Relaxed point defects in LaBiO4 (C2/c)

Each is one defect in a periodic cell, named by the atoms that it adds and removes. Nearby atoms may have rearranged, and its site needn't be the most stable one. Unless it was free, the lattice is the bulk crystal's, which may come from another functional.

One interstitial Se atom (Bi10La10O40Se, charge -2), loosely relaxed in r2SCAN:
61
Lattice="-3.0086 -5.7873 8.2869 -3.0086 5.7873 8.2869 -7.7866 -5.7873 -4.1609" pbc="T T T"
O -8.402 -5.679 -1.204
O -4.342 -2.446 -0.67
O -6.792 -3.165 0.635
O -2.85 -0.365 0.942
Bi -8.432 -4.94 1.001
La -4.467 -4.232 1.045
Se -7.842 -1.962 1.291
O -9.777 -3.22 1.442
O -8.448 -8.26 2.73
O -4.515 -2.758 2.821
O -7.765 -2.507 2.95
Bi -9.969 -6.939 3.074
O -8.229 -5.58 3.138
La -2.38 -1.683 3.06
O -4.166 0.344 3.072
La -10.188 -1.473 3.173
Bi -5.882 -1.277 3.599
O -10.115 -3.3 4.795
O -2.497 -3.2 4.818
O -9.877 -6.11 5.057
Bi -4.192 -4.419 5.056
Bi -7.87 1.127 5.14
La -7.949 -4.161 5.213
O -5.955 -2.85 5.235
O -9.606 -0.391 5.241
La -4.181 1.667 5.204
O -6.389 -6.105 5.329
O -2.507 -0.42 5.271
O -9.41 -9.099 5.46
O -6.008 0.013 5.479
O -11.742 -8.209 6.935
O -8.068 -2.443 6.913
O -4.48 3.335 6.86
La -9.411 -7.317 6.956
O -11.484 -5.443 7.136
Bi -5.91 -6.818 7.222
Bi -9.576 -1.098 7.233
O -7.949 0.455 7.165
O -4.175 -5.525 7.292
La -5.914 -1.505 7.312
O -3.884 0.349 7.375
O -7.804 -5.37 7.477
O -10.957 -2.565 7.606
O -3.703 -2.493 7.561
O -6.003 -3.299 8.966
O -9.298 -0.434 9.215
La -3.822 -4.219 9.337
Bi -3.8 1.087 9.332
O -9.594 -6.483 9.442
Bi -7.44 -4.648 9.441
La -11.278 -4.231 9.359
O -5.564 -0.32 9.42
O -5.267 2.471 9.569
O -9.041 -3.472 9.811
La -9.235 -1.545 11.415
Bi -5.522 -1.085 11.428
O -7.285 0.202 11.389
O -11.178 -5.419 11.524
O -6.981 -2.51 11.691
O -9.454 -3.226 13.054
O -5.36 -0.314 13.384

One interstitial Se atom (Bi10La10O40Se), loosely relaxed in r2SCAN:
61
Lattice="-3.0086 -5.7873 8.2869 -3.0086 5.7873 8.2869 -7.7866 -5.7873 -4.1609" pbc="T T T"
O -8.474 -5.758 -1.297
O -4.396 -2.495 -0.7
O -6.368 -6.12 0.827
Bi -8.526 -4.669 0.819
O -2.852 -0.338 0.881
O -6.612 -3.226 1.205
O -8.496 -8.198 2.705
O -4.834 -2.647 2.825
Se -6.316 -3.535 2.911
O -4.233 0.528 2.916
Bi -9.979 -6.833 3.049
O -8.295 -5.429 2.998
La -10.004 -1.582 3.108
La -2.491 -1.604 3.066
Bi -6.188 -0.568 3.074
O -7.599 -2.542 3.514
O -2.748 -3.308 4.807
O -10.161 -3.297 4.871
O -9.872 -6.157 5.132
O -5.928 -6.123 5.237
Bi -4.158 -4.739 5.164
O -9.53 -0.37 5.234
O -2.517 -0.359 5.217
O -6.066 -0.034 5.217
Bi -7.916 1.195 5.226
La -4.23 1.72 5.188
La -8.074 -4.31 5.303
O -5.738 -3.374 5.31
O -9.468 -9.139 5.719
O -2.127 2.617 5.668
O -8.096 -2.526 6.897
O -4.433 3.328 6.986
O -11.805 -8.356 7.054
O -11.566 -5.502 7.15
La -5.847 -1.597 7.104
O -7.76 0.274 7.123
Bi -5.916 -6.889 7.22
O -4.08 -5.454 7.155
Bi -9.623 -1.151 7.206
La -9.609 -7.344 7.289
O -7.633 -5.493 7.266
O -3.933 0.385 7.367
O -11.086 -2.554 7.593
O -3.652 -2.437 7.6
O -6.01 -3.291 8.836
La -7.328 1.419 9.067
O -9.362 -5.82 9.16
Bi -7.549 -4.564 9.214
La -3.84 -4.216 9.302
La -11.302 -4.139 9.311
Bi -3.822 1.068 9.346
O -5.573 -0.416 9.37
O -9.035 -3.234 9.697
O -5.317 2.43 9.681
La -9.287 -1.505 11.293
Bi -5.514 -1.131 11.393
O -7.255 0.353 11.419
O -11.168 -5.279 11.506
O -7.053 -2.416 11.69
O -9.513 -3.161 13.08
O -5.423 -0.327 13.372

One interstitial Se atom (Bi10La10O40Se, charge +2), loosely relaxed in r2SCAN:
61
Lattice="-3.0086 -5.7873 8.2869 -3.0086 5.7873 8.2869 -7.7866 -5.7873 -4.1609" pbc="T T T"
O -8.279 -5.436 -1.025
O -4.388 -2.462 -0.736
O -6.801 -3.312 0.612
O -6.424 -6.14 0.931
O -2.859 -0.341 0.891
Bi -8.169 -4.774 1.017
La -4.54 -4.11 1.031
O -8.393 -8.234 2.761
O -4.737 -2.43 2.761
O -8.11 -5.445 3.007
La -9.901 -1.588 2.973
O -4.504 0.342 3.042
Bi -9.907 -6.9 3.098
La -2.486 -1.553 3.09
Bi -6.239 -1.11 3.135
O -4.462 -5.31 3.269
O -7.732 -2.482 3.4
O -10.078 -3.289 4.668
O -2.718 -3.2 4.782
O -9.83 -6.124 5.046
O -1.972 2.438 5.113
Bi -4.197 -4.557 5.241
La -7.899 -4.169 5.162
O -9.625 -0.368 5.183
O -6.113 -0.369 5.156
Bi -7.863 1.096 5.173
O -5.985 -6.115 5.267
O -2.183 -0.315 5.285
La -4.337 1.469 5.375
O -9.351 -9.093 5.469
O -5.716 -3.283 5.671
O -8.036 -2.467 6.943
O -4.361 3.285 6.894
O -11.285 -5.294 7.074
O -7.822 0.355 7.147
La -9.592 -7.396 7.196
Bi -5.883 -6.925 7.2
O -4.163 -5.515 7.156
Bi -9.541 -1.098 7.208
O -7.704 -5.462 7.292
La -5.864 -1.555 7.339
O -3.875 0.276 7.33
O -3.622 -2.509 7.569
O -11.045 -2.419 7.578
La -3.576 -4.338 9.08
O -5.63 -0.044 9.245
Bi -7.672 -4.848 9.284
La -11.247 -4.1 9.307
Bi -3.804 1.213 9.254
O -9.398 -6.174 9.397
O -6.009 -3.421 9.469
O -8.956 -3.316 9.681
O -5.28 2.583 9.672
O -4.158 -2.614 10.927
Se -5.543 -3.577 11.299
La -9.209 -1.589 11.405
Bi -5.482 -0.577 11.424
O -10.925 -5.428 11.484
O -6.865 -2.577 11.79
O -9.399 -3.303 13.129
O -5.365 0.005 13.599

One interstitial Se atom (Bi10La10O40Se, charge +4), loosely relaxed in r2SCAN:
61
Lattice="-3.0086 -5.7873 8.2869 -3.0086 5.7873 8.2869 -7.7866 -5.7873 -4.1609" pbc="T T T"
O -8.439 -5.553 -1.033
O -4.375 -2.469 -0.747
O -7.041 -3.448 0.607
O -6.414 -6.213 0.833
O -2.818 -0.327 0.885
Bi -8.284 -5.254 0.97
La -4.549 -4.169 0.962
Se -8.295 -2.288 0.971
O -9.537 -3.448 1.35
O -4.864 -2.461 2.636
O -8.472 -8.244 2.671
O -7.818 -2.388 2.935
O -4.456 0.367 2.949
O -8.134 -5.557 2.975
La -2.605 -1.669 3.027
Bi -10.008 -6.988 3.128
Bi -6.198 -0.963 3.055
La -10.176 -1.442 3.28
O -10.145 -3.251 4.812
O -2.741 -3.338 4.789
O -9.796 -6.028 4.993
La -7.883 -4.159 5.028
O -6.15 -0.312 5.05
Bi -7.939 1.155 5.15
La -4.247 1.615 5.144
O -5.975 -6.113 5.22
Bi -4.243 -4.668 5.163
O -2.374 -0.423 5.277
O -9.782 -0.245 5.251
O -9.44 -9.043 5.439
O -5.721 -3.276 5.427
O -8.073 -2.506 6.732
O -4.411 3.32 6.861
La -9.403 -7.232 6.968
O -11.561 -5.449 7.042
Bi -9.573 -1.209 7.112
O -7.878 0.32 7.092
Bi -5.901 -6.873 7.195
O -7.651 -5.408 7.227
O -4.14 -5.409 7.167
La -5.897 -1.609 7.199
O -11.776 -8.173 7.331
O -3.907 0.33 7.304
O -11.117 -2.451 7.581
O -3.722 -2.491 7.688
O -6.071 -3.276 8.981
Bi -7.557 -4.663 9.228
O -9.381 -6.154 9.305
La -11.296 -4.196 9.264
O -5.649 -0.311 9.344
Bi -3.855 1.153 9.251
La -3.909 -4.167 9.36
O -9.056 -3.334 9.608
O -5.375 2.477 9.591
Bi -5.615 -0.956 11.337
La -9.19 -1.671 11.372
O -7.347 0.375 11.441
O -11.029 -5.436 11.48
O -6.935 -2.46 11.765
O -9.431 -3.305 13.1
O -5.432 -0.37 13.376

One interstitial Se atom (Bi10La10O40Se, charge -1, atomic moments summing to 0.9 μB), loosely relaxed in r2SCAN:
61
Lattice="-3.0086 -5.7873 8.2869 -3.0086 5.7873 8.2869 -7.7866 -5.7873 -4.1609" pbc="T T T"
O -8.465 -5.771 -1.311
O -4.396 -2.471 -0.671
O -6.362 -6.126 0.825
Bi -8.526 -4.627 0.768
O -2.842 -0.321 0.891
O -6.606 -3.238 1.22
O -8.5 -8.192 2.658
Se -6.333 -3.541 2.927
O -4.863 -2.618 2.859
O -4.233 0.507 2.921
Bi -9.959 -6.81 3.033
O -8.283 -5.397 2.983
La -10.016 -1.571 3.091
La -2.498 -1.6 3.069
Bi -6.2 -0.575 3.058
O -7.614 -2.517 3.517
O -2.764 -3.302 4.787
O -10.159 -3.289 4.864
O -9.827 -6.17 5.109
Bi -4.17 -4.752 5.136
O -5.963 -6.141 5.246
O -9.525 -0.392 5.234
O -2.512 -0.343 5.196
O -6.069 -0.064 5.223
Bi -7.919 1.167 5.218
La -4.251 1.708 5.196
La -8.078 -4.305 5.299
O -5.744 -3.386 5.357
O -2.137 2.646 5.631
O -9.449 -9.14 5.673
O -8.081 -2.525 6.918
O -4.443 3.326 6.998
O -11.695 -8.52 7.13
O -11.441 -5.493 7.126
La -5.828 -1.587 7.121
O -7.771 0.287 7.129
Bi -5.916 -6.875 7.23
O -4.113 -5.447 7.152
Bi -9.619 -1.161 7.215
La -9.607 -7.346 7.264
O -7.604 -5.444 7.279
O -3.875 0.411 7.354
O -11.089 -2.552 7.594
O -3.638 -2.416 7.611
O -5.999 -3.245 8.93
La -7.312 1.413 9.094
O -9.346 -5.838 9.154
Bi -7.541 -4.55 9.228
La -11.321 -4.163 9.278
La -3.818 -4.223 9.295
O -5.555 -0.337 9.292
Bi -3.819 1.069 9.353
O -9.055 -3.247 9.68
O -5.306 2.453 9.698
La -9.295 -1.509 11.3
Bi -5.506 -1.256 11.387
O -7.393 0.392 11.404
O -11.198 -5.28 11.494
O -7.167 -2.476 11.747
O -9.53 -3.186 13.087
O -5.443 -0.285 13.392

One interstitial Se atom (Bi10La10O40Se, charge +1, atomic moments summing to 0.9 μB), loosely relaxed in r2SCAN:
61
Lattice="-3.0086 -5.7873 8.2869 -3.0086 5.7873 8.2869 -7.7866 -5.7873 -4.1609" pbc="T T T"
O -8.411 -5.761 -1.237
O -4.353 -2.432 -0.74
O -6.911 -3.148 0.649
Se -8.363 -2.224 0.822
La -4.573 -4.16 0.95
O -2.822 -0.297 0.903
Bi -8.259 -5.202 0.951
O -9.65 -3.218 1.405
O -8.542 -8.367 2.68
O -4.807 -2.46 2.673
Bi -6.2 -1.012 3.049
O -4.449 0.355 2.967
Bi -9.979 -6.958 3.117
O -8.131 -5.733 3.112
La -2.556 -1.65 3.066
O -7.779 -2.394 3.156
La -10.114 -1.452 3.216
O -2.753 -3.356 4.768
O -10.143 -3.227 4.811
O -9.851 -6.017 5.024
La -7.893 -4.165 4.986
O -6.117 -0.318 5.044
Bi -4.243 -4.7 5.129
Bi -7.926 1.121 5.134
O -5.962 -6.143 5.244
O -9.647 -0.277 5.182
La -4.24 1.597 5.16
O -2.468 -0.476 5.282
O -9.428 -9.068 5.488
O -5.709 -3.313 5.482
O -8.061 -2.501 6.746
O -4.407 3.318 6.909
La -9.369 -7.202 6.957
O -11.55 -5.473 7.02
Bi -9.597 -1.224 7.107
O -7.843 0.343 7.076
Bi -5.868 -6.851 7.223
O -7.618 -5.374 7.24
O -4.12 -5.399 7.184
La -5.891 -1.578 7.195
O -3.873 0.387 7.306
O -11.726 -8.268 7.374
O -11.082 -2.566 7.576
O -3.719 -2.426 7.771
O -6.051 -3.243 9.061
O -9.307 -0.498 9.088
La -11.319 -4.244 9.226
O -5.727 -0.144 9.192
O -9.312 -6.122 9.297
Bi -7.556 -4.65 9.262
La -3.865 -4.219 9.348
Bi -3.869 1.175 9.262
O -9.081 -3.351 9.601
O -5.377 2.524 9.613
Bi -5.749 -1.007 11.222
O -10.975 -5.422 11.431
La -9.28 -1.682 11.35
O -7.509 0.391 11.41
O -7.088 -2.546 11.796
O -9.446 -3.309 13.127
O -5.548 -0.331 13.342

One interstitial Se atom (Bi10La10O40Se, charge +3, atomic moments summing to 0.9 μB), loosely relaxed in r2SCAN:
61
Lattice="-3.0086 -5.7873 8.2869 -3.0086 5.7873 8.2869 -7.7866 -5.7873 -4.1609" pbc="T T T"
O -8.421 -5.653 -1.124
O -4.372 -2.466 -0.763
O -6.99 -3.306 0.557
O -2.831 -0.334 0.888
Bi -8.286 -5.239 0.977
La -4.567 -4.17 0.953
Se -8.292 -2.242 0.967
O -9.587 -3.31 1.391
O -4.839 -2.458 2.646
O -8.493 -8.295 2.673
O -7.787 -2.391 2.93
La -2.576 -1.669 3.045
O -4.433 0.375 2.96
Bi -10.005 -6.987 3.119
O -8.151 -5.657 3.076
Bi -6.174 -0.964 3.059
La -10.167 -1.447 3.266
O -10.149 -3.256 4.798
O -2.743 -3.337 4.793
O -9.868 -6.041 5.016
La -7.901 -4.176 5.032
O -6.132 -0.318 5.051
Bi -7.928 1.147 5.144
O -5.959 -6.12 5.224
Bi -4.241 -4.665 5.167
O -9.717 -0.255 5.225
La -4.227 1.615 5.152
O -2.451 -0.447 5.287
O -9.431 -9.046 5.442
O -5.732 -3.285 5.429
O -8.075 -2.493 6.72
O -4.412 3.319 6.874
La -9.406 -7.233 6.971
O -11.597 -5.443 7.054
Bi -9.58 -1.202 7.121
O -7.85 0.338 7.085
Bi -5.896 -6.87 7.199
O -7.652 -5.406 7.22
O -4.138 -5.407 7.179
La -5.899 -1.602 7.203
O -11.797 -8.169 7.326
O -3.941 0.343 7.312
O -11.093 -2.507 7.571
O -3.725 -2.487 7.693
O -6.063 -3.29 8.975
O -9.348 -0.45 9.112
Bi -7.558 -4.669 9.233
O -9.33 -6.131 9.306
La -11.295 -4.202 9.263
O -5.679 -0.311 9.346
Bi -3.867 1.151 9.253
La -3.895 -4.181 9.363
O -9.054 -3.339 9.612
O -5.385 2.477 9.589
Bi -5.631 -0.953 11.338
La -9.22 -1.671 11.356
O -7.365 0.384 11.439
O -10.998 -5.442 11.466
O -6.955 -2.455 11.753
O -9.419 -3.314 13.093
O -5.482 -0.339 13.377
